Relaxed crystal structures

Cs4MgP2 (R-3m), relaxed in r2SCAN+rVV10:
{"group": "R-3m", "cell": {"a": 6.226, "c": 28.112}, "sites": [["Cs", "6c", 0, 0, 0.2097], ["Cs", "6c", 0, 0, 0.3899], ["Mg", "3a", 0, 0, 0], ["P", "6c", 0, 0, 0.0844]]}

Cs4ZnP2 (R-3m), relaxed in r2SCAN+rVV10:
{"group": "R-3m", "cell": {"a": 6.1, "c": 27.211}, "sites": [["Cs", "6c", 0, 0, 0.209], ["Cs", "6c", 0, 0, 0.375], ["Zn", "3a", 0, 0, 0], ["P", "6c", 0, 0, 0.0805]]}
